Relaxed structures: CdGeTeO6

Biaxial strain was applied to CdGeTeO6 in the (0001) plane. Positive strain is tensile. Indices refer to the conventional cell of the ordered crystal (P-31m). The atoms and the rest of the lattice relaxed, so that the only stress is the imposed one.

CdGeTeO6 (P-31m), relaxed in r2SCAN+D3(BJ) (VASP):
{"group": "P-31m", "cell": {"a": 5.163, "c": 9.657}, "sites": [["Cd", "2e", 0, 0, 0.1813], ["Ge", "2c", "1/3", "2/3", 0], ["O", "6k", 0, 0.3691, 0.6098], ["O", "6k", 0, 0.3897, 0.109], ["Te", "2d", "1/3", "2/3", 0.5]]}

CdGeTeO6 (P-31m), relaxed in rev-vdW-DF2 (VASP):
{"group": "P-31m", "cell": {"a": 5.227, "c": 9.712}, "sites": [["Cd", "2e", 0, 0, 0.1848], ["Ge", "2c", "1/3", "2/3", 0], ["O", "6k", 0, 0.3679, 0.6121], ["O", "6k", 0, 0.387, 0.1084], ["Te", "2d", "1/3", "2/3", 0.5]]}

CdGeTeO6 (P-31m), -0.5% biaxial strain in the (0001) plane, relaxed in r2SCAN+D3(BJ) (VASP):
{"group": "P-31m", "cell": {"a": 5.137, "c": 9.698}, "sites": [["Cd", "2e", 0, 0, 0.1819], ["Ge", "2c", "1/3", "2/3", 0], ["O", "6k", 0, 0.3682, 0.6096], ["O", "6k", 0, 0.3902, 0.109], ["Te", "2d", "1/3", "2/3", 0.5]]}

CdGeTeO6 (P-31m), -0.5% biaxial strain in the (0001) plane, relaxed in rev-vdW-DF2 (VASP):
{"group": "P-31m", "cell": {"a": 5.201, "c": 9.759}, "sites": [["Cd", "2e", 0, 0, 0.1851], ["Ge", "2c", "1/3", "2/3", 0], ["O", "6k", 0, 0.367, 0.6118], ["O", "6k", 0, 0.3876, 0.1084], ["Te", "2d", "1/3", "2/3", 0.5]]}

CdGeTeO6 (P-31m), -1% biaxial strain in the (0001) plane, relaxed in r2SCAN+D3(BJ) (VASP):
{"group": "P-31m", "cell": {"a": 5.111, "c": 9.743}, "sites": [["Cd", "2e", 0, 0, 0.1825], ["Ge", "2c", "1/3", "2/3", 0], ["O", "6k", 0, 0.3671, 0.6093], ["O", "6k", 0, 0.3907, 0.109], ["Te", "2d", "1/3", "2/3", 0.5]]}

CdGeTeO6 (P-31m), -1% biaxial strain in the (0001) plane, relaxed in rev-vdW-DF2 (VASP):
{"group": "P-31m", "cell": {"a": 5.175, "c": 9.806}, "sites": [["Cd", "2e", 0, 0, 0.1857], ["Ge", "2c", "1/3", "2/3", 0], ["O", "6k", 0, 0.3659, 0.6115], ["O", "6k", 0, 0.3881, 0.1084], ["Te", "2d", "1/3", "2/3", 0.5]]}

CdGeTeO6 (P-31m), -1.5% biaxial strain in the (0001) plane, relaxed in r2SCAN+D3(BJ) (VASP):
{"group": "P-31m", "cell": {"a": 5.085, "c": 9.783}, "sites": [["Cd", "2e", 0, 0, 0.1833], ["Ge", "2c", "1/3", "2/3", 0], ["O", "6k", 0, 0.366, 0.6092], ["O", "6k", 0, 0.3911, 0.109], ["Te", "2d", "1/3", "2/3", 0.5]]}

CdGeTeO6 (P-31m), -1.5% biaxial strain in the (0001) plane, relaxed in rev-vdW-DF2 (VASP):
{"group": "P-31m", "cell": {"a": 5.149, "c": 9.853}, "sites": [["Cd", "2e", 0, 0, 0.1863], ["Ge", "2c", "1/3", "2/3", 0], ["O", "6k", 0, 0.3648, 0.6113], ["O", "6k", 0, 0.3885, 0.1085], ["Te", "2d", "1/3", "2/3", 0.5]]}

CdGeTeO6 (P-31m), -1.5% biaxial strain in the (0001) plane, other dimensions held, relaxed in r2SCAN+D3(BJ) (VASP):
{"group": "P-31m", "cell": {"a": 5.085, "c": 9.657}, "sites": [["Cd", "2e", 0, 0, 0.1847], ["Ge", "2c", "1/3", "2/3", 0], ["O", "6k", 0, 0.3653, 0.6102], ["O", "6k", 0, 0.3912, 0.1103], ["Te", "2d", "1/3", "2/3", 0.5]]}

CdGeTeO6 (P-31m), -1.5% biaxial strain in the (0001) plane, other dimensions held, relaxed in rev-vdW-DF2 (VASP):
{"group": "P-31m", "cell": {"a": 5.149, "c": 9.711}, "sites": [["Cd", "2e", 0, 0, 0.188], ["Ge", "2c", "1/3", "2/3", 0], ["O", "6k", 0, 0.364, 0.6125], ["O", "6k", 0, 0.3886, 0.1098], ["Te", "2d", "1/3", "2/3", 0.5]]}
